Relaxed structures from a DFT study of Si2 adsorbed on Al/Ni-terminated NiAl(110)

They can include metastable forms and reference structures, such as a clean host or a free molecule. Learned potentials proposed many of the starting structures, and made any amorphous part.

A slab (Al32Ni32Si2), relaxed in rev-vdW-DF2 with the first 32 atoms held:
66
Lattice="9.9787 0 0 -3.3262 9.408 0 0 0 22.5" pbc="T T F"
Ni 0 0 6
Al 2.495 0 6
Ni 4.989 0 6
Al 7.484 0 6
Al -0.832 2.352 6
Ni 1.663 2.352 6
Al 4.158 2.352 6
Ni 6.652 2.352 6
Ni -1.663 4.704 6
Al 0.832 4.704 6
Ni 3.326 4.704 6
Al 5.821 4.704 6
Al -2.495 7.056 6
Ni 0 7.056 6
Al 2.495 7.056 6
Ni 4.989 7.056 6
Al 0.832 1.176 8.037
Ni 3.326 1.176 8.037
Al 5.821 1.176 8.037
Ni 8.316 1.176 8.037
Ni 0 3.528 8.037
Al 2.495 3.528 8.037
Ni 4.989 3.528 8.037
Al 7.484 3.528 8.037
Al -0.832 5.88 8.037
Ni 1.663 5.88 8.037
Al 4.158 5.88 8.037
Ni 6.653 5.88 8.037
Ni -1.663 8.232 8.037
Al 0.832 8.232 8.037
Ni 3.326 8.232 8.037
Al 5.821 8.232 8.037
Ni 4.984 0.004 10.043
Ni 9.974 0.004 10.041
Ni 1.671 2.346 10.043
Ni 6.659 2.347 10.04
Al -0.828 2.355 10.044
Al 0.83 4.7 10.044
Ni 3.321 4.707 10.041
Ni 8.307 4.71 10.031
Ni 5 7.049 10.031
Ni 0.007 7.052 10.04
Al 2.499 7.059 10.044
Al 4.157 9.404 10.044
Al 4.167 2.363 10.096
Al 5.789 4.657 10.054
Al -2.461 7.102 10.054
Al -0.839 9.396 10.096
Ni 6.655 5.879 11.862
Ni 3.328 1.175 11.999
Ni 8.318 1.175 11.955
Ni 0.021 3.513 11.972
Ni 1.665 5.879 11.955
Ni 3.309 8.244 11.972
Al 0.832 1.176 12.172
Al 5.824 1.174 12.172
Al 2.495 3.528 12.172
Ni 4.995 3.531 12.185
Al 7.536 3.497 12.164
Al -0.785 5.841 12.164
Al 4.115 5.916 12.164
Ni -1.665 8.226 12.185
Al 0.835 8.23 12.172
Al 5.773 8.261 12.164
Si 5.94 4.869 13.851
Si 7.368 6.889 13.851

A slab (Al32Ni32Si2), relaxed in rev-vdW-DF2 with the first 32 atoms held:
66
Lattice="9.9787 0 0 -3.3262 9.408 0 0 0 22.5" pbc="T T F"
Ni 0 0 6
Al 2.495 0 6
Ni 4.989 0 6
Al 7.484 0 6
Al -0.832 2.352 6
Ni 1.663 2.352 6
Al 4.158 2.352 6
Ni 6.652 2.352 6
Ni -1.663 4.704 6
Al 0.832 4.704 6
Ni 3.326 4.704 6
Al 5.821 4.704 6
Al -2.495 7.056 6
Ni 0 7.056 6
Al 2.495 7.056 6
Ni 4.989 7.056 6
Al 0.832 1.176 8.037
Ni 3.326 1.176 8.037
Al 5.821 1.176 8.037
Ni 8.316 1.176 8.037
Ni 0 3.528 8.037
Al 2.495 3.528 8.037
Ni 4.989 3.528 8.037
Al 7.484 3.528 8.037
Al -0.832 5.88 8.037
Ni 1.663 5.88 8.037
Al 4.158 5.88 8.037
Ni 6.653 5.88 8.037
Ni -1.663 8.232 8.037
Al 0.832 8.232 8.037
Ni 3.326 8.232 8.037
Al 5.821 8.232 8.037
Ni 3.304 4.672 9.956
Ni 5.012 7.088 9.956
Al 2.483 0.009 10.076
Ni 4.984 0.01 10.058
Al -0.819 2.343 10.076
Ni 6.658 2.341 10.059
Ni 1.672 2.364 10.059
Al 4.173 2.367 10.082
Ni -1.651 4.702 10.058
Al 0.841 4.723 10.082
Al 5.846 4.686 10.057
Al 7.475 7.036 10.083
Ni -0.012 7.058 10.058
Al 2.47 7.074 10.057
Al 4.142 9.393 10.082
Ni 6.644 9.396 10.059
Al 4.158 5.88 11.795
Ni 8.323 1.134 11.998
Ni 3.32 1.218 11.998
Ni 0.043 3.535 11.998
Ni -1.705 8.225 11.998
Ni 5.069 3.539 12.1
Ni 6.668 5.801 12.1
Ni 1.648 5.958 12.099
Ni 3.248 8.22 12.1
Al 0.832 1.176 12.175
Al 5.821 1.176 12.197
Al 7.558 3.475 12.179
Al 2.536 3.586 12.185
Al -0.831 5.88 12.197
Al 5.78 8.174 12.185
Al 0.758 8.284 12.179
Si 5.233 5.12 13.863
Si 3.084 6.639 13.863

A slab (Al32Ni32Si2), relaxed in rev-vdW-DF2 with the first 32 atoms held:
66
Lattice="9.9787 0 0 -3.3262 9.408 0 0 0 22.5" pbc="T T F"
Ni 0 0 6
Al 2.495 0 6
Ni 4.989 0 6
Al 7.484 0 6
Al -0.832 2.352 6
Ni 1.663 2.352 6
Al 4.158 2.352 6
Ni 6.652 2.352 6
Ni -1.663 4.704 6
Al 0.832 4.704 6
Ni 3.326 4.704 6
Al 5.821 4.704 6
Al -2.495 7.056 6
Ni 0 7.056 6
Al 2.495 7.056 6
Ni 4.989 7.056 6
Al 0.832 1.176 8.037
Ni 3.326 1.176 8.037
Al 5.821 1.176 8.037
Ni 8.316 1.176 8.037
Ni 0 3.528 8.037
Al 2.495 3.528 8.037
Ni 4.989 3.528 8.037
Al 7.484 3.528 8.037
Al -0.832 5.88 8.037
Ni 1.663 5.88 8.037
Al 4.158 5.88 8.037
Ni 6.653 5.88 8.037
Ni -1.663 8.232 8.037
Al 0.832 8.232 8.037
Ni 3.326 8.232 8.037
Al 5.821 8.232 8.037
Ni 6.658 2.34 10.046
Al -0.819 2.368 10.049
Ni 1.686 2.352 10.027
Ni -1.653 4.723 10.026
Al 0.842 4.7 10.033
Ni 3.335 4.675 10.024
Al 2.487 7.029 10.032
Al -2.497 7.074 10.036
Ni -0.003 7.05 10.02
Al -0.83 9.4 10.037
Ni 1.677 9.396 10.049
Ni 9.96 0.029 10.076
Al 4.177 2.341 10.056
Al 5.824 4.693 10.061
Ni 4.979 7.057 10.069
Al 4.162 9.406 10.145
Ni 6.687 5.916 11.95
Ni 3.324 1.136 11.952
Ni 5.03 3.476 12.009
Ni 0.071 3.569 11.966
Ni 1.665 5.818 11.966
Ni -1.637 8.219 11.973
Al 5.78 1.124 12.149
Ni 8.504 1.293 12.095
Al 7.528 3.604 12.105
Ni 3.245 8.024 12.059
Al 0.912 1.179 12.174
Al 2.533 3.5 12.174
Al 4.19 5.793 12.152
Al -0.803 5.889 12.176
Al 0.818 8.194 12.167
Al 5.869 8.224 12.166
Si 4.081 9.264 13.738
Si 7.256 2.122 14.103

A slab (Al32Ni32Si2), relaxed in rev-vdW-DF2 with the first 32 atoms held:
66
Lattice="9.9787 0 0 -3.3262 9.408 0 0 0 22.5" pbc="T T F"
Ni 0 0 6
Al 2.495 0 6
Ni 4.989 0 6
Al 7.484 0 6
Al -0.832 2.352 6
Ni 1.663 2.352 6
Al 4.158 2.352 6
Ni 6.652 2.352 6
Ni -1.663 4.704 6
Al 0.832 4.704 6
Ni 3.326 4.704 6
Al 5.821 4.704 6
Al -2.495 7.056 6
Ni 0 7.056 6
Al 2.495 7.056 6
Ni 4.989 7.056 6
Al 0.832 1.176 8.037
Ni 3.326 1.176 8.037
Al 5.821 1.176 8.037
Ni 8.316 1.176 8.037
Ni 0 3.528 8.037
Al 2.495 3.528 8.037
Ni 4.989 3.528 8.037
Al 7.484 3.528 8.037
Al -0.832 5.88 8.037
Ni 1.663 5.88 8.037
Al 4.158 5.88 8.037
Ni 6.653 5.88 8.037
Ni -1.663 8.232 8.037
Al 0.832 8.232 8.037
Ni 3.326 8.232 8.037
Al 5.821 8.232 8.037
Ni -0.006 0.021 10.026
Al 2.489 0.007 10.033
Ni 1.635 2.349 10.024
Al 4.136 2.334 10.032
Ni 6.638 2.361 10.049
Ni 8.304 4.704 10.046
Al -2.482 7.072 10.049
Ni 0.017 7.071 10.027
Al 2.514 7.059 10.037
Ni 1.661 9.402 10.02
Al 4.151 9.406 10.037
Al 9.132 2.365 10.056
Al 0.823 4.701 10.061
Ni 3.333 4.693 10.069
Al 5.819 4.706 10.145
Ni 5.025 7.047 10.076
Ni 1.688 5.92 11.95
Ni 3.271 1.154 11.966
Ni 8.283 1.16 11.952
Ni -0.059 3.546 12.008
Ni 3.309 8.25 11.973
Ni -1.645 8.311 11.966
Ni 4.825 3.38 12.059
Al 7.452 3.471 12.15
Al -0.773 5.944 12.107
Ni 6.703 6.097 12.097
Al 5.793 1.148 12.168
Al 0.796 1.2 12.174
Al 2.406 3.526 12.152
Al 4.136 5.921 12.165
Al 0.834 8.259 12.176
Al 5.8 8.308 12.174
Si 5.713 4.581 13.735
Si 7.899 5.196 14.108
